Relaxed structures: P63/mmc Ti2GaN(0001) on Fm-3m Au(111)

7 cells of Ti2GaN(0001) on 7 of Au(111), with [5-1-40] along [2-31]; the film is strained by −2.9% and −2.9% in the plane and +1.7% along its normal. The learned potential PET-MAD placed the film on the substrate, for up to three pairs of terminations. DFT then relaxed up to 6 Å on each side of the interface, with the rest of the substrate held and the rest of the film rigid, and the same atoms of each slab alone.

The interface (35 Au, 14 Ga, 14 N and 28 Ti atoms), relaxed in r2SCAN+rVV10:
91
Lattice="-1.4537 7.5535 0 -5.8147 -5.0357 0 0 0 38.4" pbc="T T F"
Au -5.813 -3.36 7.628
Au -4.359 -0.842 7.628
Au -1.452 -0.842 7.628
Au -5.813 1.676 7.628
Au -2.906 1.676 7.628
Au -4.359 4.194 7.628
Au -1.452 4.194 7.628
Au -4.361 -2.522 10.056
Au -5.814 -0.004 10.056
Au -2.907 -0.004 10.056
Au -4.361 2.514 10.056
Au -1.454 2.514 10.056
Au -2.907 5.032 10.056
Au -1.453 7.55 10.056
Au -5.815 -1.679 12.427
Au -2.907 -1.679 12.427
Au -4.361 0.839 12.427
Au -1.454 0.839 12.427
Au -5.815 3.357 12.427
Au -2.907 3.357 12.427
Au -1.454 5.875 12.427
Au -4.39 -0.839 14.77
Au -1.452 -0.844 14.839
Au -2.875 1.645 14.769
Au -5.79 1.715 14.762
Au -4.332 4.193 14.835
Au -1.451 4.212 14.834
Au -5.799 -3.348 14.901
Au -6.387 -1.756 17.346
Au -1.015 0.417 17.346
Au -2.874 5.077 17.305
Au -4.131 -3.564 17.351
Au -3.685 -0.669 17.397
Au -5.996 1.105 17.404
Au -3.307 2.22 17.397
Ti -4.739 -1.996 19.563
Ti -2.031 -0.92 19.565
Ti -4.322 0.882 19.573
Ti -1.621 1.96 19.562
Ti -6.608 2.683 19.564
Ti -3.909 3.766 19.567
Ti -1.213 4.833 19.566
N -5.776 -3.313 20.731
N -3.076 -2.232 20.731
N -5.362 -0.437 20.731
N -2.657 0.642 20.729
N -4.945 2.444 20.73
N -2.247 3.518 20.73
N -1.827 6.397 20.731
Ti -4.113 -3.553 21.912
Ti -6.398 -1.755 21.912
Ti -3.697 -0.676 21.911
Ti -0.998 0.403 21.911
Ti -5.982 1.123 21.911
Ti -3.282 2.202 21.911
Ti -2.867 5.079 21.913
Ga -4.736 -1.992 24.103
Ga -2.036 -0.913 24.103
Ga -4.32 0.885 24.103
Ga -1.62 1.964 24.103
Ga -6.605 2.684 24.103
Ga -3.905 3.763 24.103
Ga -1.205 4.842 24.103
Ti -4.115 -3.553 26.263
Ti -6.4 -1.755 26.263
Ti -3.7 -0.676 26.263
Ti -1 0.403 26.263
Ti -5.984 1.123 26.263
Ti -3.285 2.202 26.263
Ti -2.869 5.079 26.263
N -5.776 -3.314 27.451
N -3.076 -2.235 27.451
N -5.36 -0.436 27.451
N -2.661 0.643 27.451
N -4.945 2.441 27.451
N -2.245 3.52 27.451
N -1.83 6.398 27.451
Ti -4.735 -1.996 28.628
Ti -2.036 -0.917 28.628
Ti -4.32 0.881 28.628
Ti -1.62 1.96 28.628
Ti -6.604 2.68 28.628
Ti -3.905 3.759 28.628
Ti -1.205 4.838 28.628
Ga -4.109 -3.559 30.813
Ga -6.394 -1.761 30.813
Ga -3.694 -0.682 30.813
Ga -0.994 0.397 30.813
Ga -5.978 1.117 30.813
Ga -3.279 2.196 30.813
Ga -2.863 5.073 30.813

The strained slab of P63/mmc Ti2GaN(0001) alone (14 Ga, 14 N and 28 Ti atoms), relaxed in r2SCAN+rVV10:
56
Lattice="-1.4537 7.5535 0 -5.8147 -5.0357 0 0 0 25.6" pbc="T T F"
Ti -4.738 -1.994 7.182
Ti -2.038 -0.915 7.182
Ti -4.322 0.883 7.182
Ti -1.623 1.962 7.182
Ti -6.607 2.682 7.182
Ti -3.907 3.761 7.182
Ti -1.207 4.84 7.182
N -5.776 -3.313 8.344
N -3.076 -2.234 8.344
N -5.361 -0.435 8.344
N -2.661 0.644 8.344
N -4.945 2.442 8.344
N -2.246 3.521 8.344
N -1.83 6.399 8.344
Ti -4.115 -3.552 9.52
Ti -6.399 -1.753 9.52
Ti -3.7 -0.674 9.52
Ti -1 0.405 9.52
Ti -5.984 1.124 9.52
Ti -3.284 2.203 9.52
Ti -2.869 5.081 9.52
Ga -4.737 -1.991 11.712
Ga -2.037 -0.912 11.712
Ga -4.321 0.887 11.712
Ga -1.622 1.966 11.712
Ga -6.606 2.685 11.712
Ga -3.906 3.764 11.712
Ga -1.206 4.843 11.712
Ti -4.117 -3.552 13.872
Ti -6.401 -1.753 13.872
Ti -3.701 -0.674 13.872
Ti -1.002 0.405 13.872
Ti -5.986 1.124 13.872
Ti -3.286 2.203 13.872
Ti -2.871 5.081 13.872
N -5.777 -3.313 15.06
N -3.077 -2.233 15.06
N -5.362 -0.435 15.06
N -2.662 0.644 15.06
N -4.946 2.443 15.06
N -2.247 3.522 15.06
N -1.831 6.399 15.06
Ti -4.737 -1.995 16.238
Ti -2.037 -0.916 16.238
Ti -4.321 0.883 16.238
Ti -1.621 1.962 16.238
Ti -6.606 2.681 16.238
Ti -3.906 3.76 16.238
Ti -1.206 4.839 16.238
Ga -4.111 -3.558 18.423
Ga -6.395 -1.76 18.423
Ga -3.695 -0.68 18.423
Ga -0.996 0.399 18.423
Ga -5.98 1.118 18.423
Ga -3.28 2.197 18.423
Ga -2.865 5.075 18.423
